Relaxed crystal structures

KCrO3F (Cc), relaxed in r2SCAN+rVV10:
{"group": "Ia", "cell": {"a": 5.458, "b": 12.679, "c": 5.372, "beta": 90.54}, "sites": [["K", "4a", 0.25, 0.6239, 0], ["Cr", "4a", 0.2668, 0.1244, 0.0016], ["F", "4a", 0.0313, 0.2055, 0.1196], ["O", "4a", 0.4904, 0.1954, 0.9085], ["O", "4a", 0.3565, 0.0496, 0.2239], ["O", "4a", 0.1571, 0.0568, 0.7754]]}

CrOF (P3m1), relaxed in r2SCAN+rVV10:
{"group": "P3m1", "cell": {"a": 2.985, "c": 4.349}, "sites": [["Cr", "1a", 0, 0, 0], ["O", "1b", "1/3", "2/3", 0.1912], ["F", "1c", "2/3", "1/3", 0.7484]]}

CrO2F2 (Fmm2), relaxed in r2SCAN+rVV10:
{"group": "Fmm2", "cell": {"a": 5.815, "b": 6.263, "c": 7.658}, "sites": [["Cr", "4a", 0, 0, 0], ["O", "8d", 0.2168, 0, 0.119], ["F", "8c", 0, 0.2272, 0.8772]]}

LiCrO3F (P63mc), relaxed in r2SCAN+rVV10:
{"group": "P6_3mc", "cell": {"a": 5.525, "c": 5.17}, "sites": [["Li", "2a", 0, 0, 0.25], ["Cr", "2b", "1/3", "2/3", 0.0924], ["F", "2b", "1/3", "2/3", 0.4235], ["O", "6c", 0.174, 0.826, -0.0064]]}

CrB2O3F2 (Cm), relaxed in r2SCAN+rVV10:
{"group": "Cm", "cell": {"a": 4.494, "b": 7.637, "c": 4.833, "beta": 111.6}, "sites": [["Cr", "2a", 0.08, 0, 0.283], ["B", "4b", 0.9738, 0.3334, 0.9154], ["O", "2a", 0.3973, 0, 0.0074], ["O", "4b", 0.8187, 0.1915, 0.0127], ["F", "4b", 0.8467, 0.3275, 0.5844]]}

CrB2O4F2 (Cm), relaxed in r2SCAN+rVV10:
{"group": "Cm", "cell": {"a": 4.448, "b": 7.725, "c": 4.589, "beta": 106.02}, "sites": [["Cr", "2a", 0.059, 0, 0.304], ["B", "4b", 0.989, 0.3358, 0.942], ["O", "2a", 0.401, 0, 0.0536], ["O", "4b", 0.8322, 0.1899, 0.0476], ["O", "2a", 0.8988, 0, 0.5668], ["F", "4b", 0.8999, 0.3374, 0.617]]}

Be2CrO4F2 (P31m), relaxed in r2SCAN+rVV10:
{"group": "P31m", "cell": {"a": 4.779, "c": 4.453}, "sites": [["Cr", "1a", 0, 0, 0.128], ["O", "1a", 0, 0, 0.474], ["O", "3c", 0.3354, 0, 0.0035], ["Be", "2b", "1/3", "2/3", 0.8669], ["F", "2b", "1/3", "2/3", 0.5443]]}

CrB2O3F2 (Cmc21), relaxed in r2SCAN+rVV10:
{"group": "Cmc2_1", "cell": {"a": 7.637, "b": 4.496, "c": 8.988}, "sites": [["Cr", "4a", 0, 0.6579, 0.1415], ["B", "8b", 0.3335, 0.6964, 0.9581], ["O", "4a", 0, 0.0856, 0.0055], ["O", "8b", 0.1913, 0.5035, 0.0061], ["F", "8b", 0.3278, 0.696, 0.7926]]}

CrB2O3F2 (C2/m), relaxed in r2SCAN+rVV10:
{"group": "C2/m", "cell": {"a": 4.475, "b": 7.582, "c": 9.581, "beta": 110.33}, "sites": [["Cr", "2a", 0, 0, 0], ["Cr", "2c", 0, 0, 0.5], ["B", "8j", 0.908, 0.3327, 0.8022], ["O", "4i", 0.3154, 0, 0.839], ["O", "8j", 0.7494, 0.1896, 0.848], ["F", "8j", 0.7873, 0.3256, 0.6299]]}
